Relaxed structures: Al0.125Ga0.875As0.875P0.125/AlAs0.6875P0.3125 on AlAs0.6875P0.3125(001)

Each layer is strained to the substrate's lattice, and an alloy is one quasirandom cell.

Bulk Al0.125Ga0.875As0.875P0.125, strained in its (001) plane (2 Al, 14 As, 14 Ga and 2 P atoms), relaxed in r2SCAN+rVV10:
32
Lattice="7.9224 0 0 0 7.9224 0 0 0 11.2961" pbc="T T T"
Ga 3.971 0.044 0.661
Al 7.914 0.004 0.695
Ga 3.964 3.919 0.667
Ga 7.921 3.96 0.704
As 1.988 0.007 2.106
As 5.936 0.005 2.109
As 1.99 3.955 2.105
As 5.934 3.955 2.108
Ga 1.983 1.988 3.539
Ga 5.94 1.981 3.532
Ga 1.989 5.935 3.531
Ga 5.933 5.941 3.524
As 3.968 1.99 4.956
As 7.916 1.989 4.953
As 3.969 5.931 4.955
As 7.915 5.932 4.954
Ga 7.921 0.005 6.362
Ga 4.004 3.962 6.394
Ga 7.877 3.955 6.403
Ga 3.962 7.921 6.354
As 1.987 0.011 7.779
As 5.935 0.007 7.778
As 1.988 3.95 7.776
P 5.933 3.953 7.777
Ga 5.938 5.895 9.137
Al 2.026 1.985 9.218
Ga 5.897 2.026 9.177
Ga 1.982 5.939 9.174
P 3.971 1.989 10.579
As 7.914 1.987 10.574
As 3.969 5.936 10.578
As 7.912 5.937 10.577

A superlattice of the two layers (27 Al, 40 As, 21 Ga and 8 P atoms), relaxed in r2SCAN:
96
Lattice="7.9224 0 0 0 7.9224 0 0 0 33.7404" pbc="T T T"
Al 0.006 -0.001 0.712
Ga 3.956 0.007 0.722
Ga 3.97 3.955 0.694
Ga 7.914 3.962 0.686
As 1.975 0 2.148
As 5.947 0 2.124
As 1.978 3.961 2.105
As 5.945 3.961 2.118
Ga 1.98 1.996 3.549
Ga 5.943 1.981 3.535
Ga 5.945 5.941 3.538
Ga 1.978 5.925 3.553
As 3.97 1.992 4.956
As 7.914 1.991 4.963
As 3.971 5.928 4.957
As 7.913 5.929 4.977
Ga 7.921 0.007 6.372
Ga 4.007 3.961 6.393
Ga 7.877 3.951 6.412
Ga 3.963 7.92 6.352
As 1.99 0.012 7.78
As 5.932 0.007 7.78
As 1.991 3.948 7.775
P 5.932 3.95 7.778
Ga 5.938 5.891 9.135
Al 2.027 1.986 9.213
Ga 5.898 2.026 9.175
Ga 1.983 5.936 9.169
P 3.971 1.992 10.57
As 7.916 1.99 10.566
As 3.969 5.932 10.572
As 7.913 5.933 10.569
Ga 3.975 0.046 11.937
Al 7.91 0.004 11.97
Ga 3.96 3.917 11.957
Ga 0.002 3.959 11.996
As 1.988 0.01 13.361
As 5.935 0.009 13.383
As 1.991 3.952 13.404
As 5.931 3.953 13.392
Ga 1.981 1.965 14.817
Ga 5.942 1.978 14.813
Ga 5.926 5.945 14.792
Ga 1.996 5.959 14.796
As 3.966 1.968 16.239
As 7.918 1.967 16.234
As 3.965 5.955 16.237
As 7.918 5.957 16.209
Al -0.001 3.968 17.618
Al 3.962 3.961 17.63
Al 4 0.001 17.678
Al 7.884 7.917 17.668
P 5.946 0 19.048
As 1.977 3.961 19.044
As 5.946 3.961 19.042
As 1.977 0 19.064
Al 5.945 1.94 20.426
Al 5.947 5.982 20.422
Al 1.977 1.989 20.478
Al 1.976 5.933 20.475
As 3.978 1.985 21.875
As 7.905 1.985 21.882
As 3.978 5.937 21.86
As 7.905 5.938 21.881
Al 7.92 0 23.293
Al 4.01 3.971 23.305
Al 7.872 3.962 23.322
Al 3.964 7.913 23.275
As 1.988 3.971 24.695
P 5.933 3.971 24.699
As 1.989 7.913 24.699
As 5.934 7.914 24.701
Al 2.024 1.978 26.102
Al 5.9 2.023 26.056
Al 1.983 5.945 26.137
Al 5.938 5.901 26.092
As 7.907 1.981 27.449
P 3.977 5.941 27.448
P 7.906 5.941 27.445
P 3.978 1.981 27.45
Al 3.966 3.964 28.772
Al 7.918 4.005 28.81
Al 4.012 7.919 28.789
Al 7.871 7.879 28.825
As 1.992 3.97 30.203
As 5.931 3.969 30.213
As 1.99 7.914 30.18
P 5.932 7.913 30.198
Al 5.944 1.934 31.574
Al 1.978 1.974 31.602
Al 1.991 5.949 31.621
Al 5.931 5.987 31.592
As 3.967 1.969 33.012
As 7.916 1.966 33.013
As 3.967 5.954 33.035
As 7.916 5.957 33.013
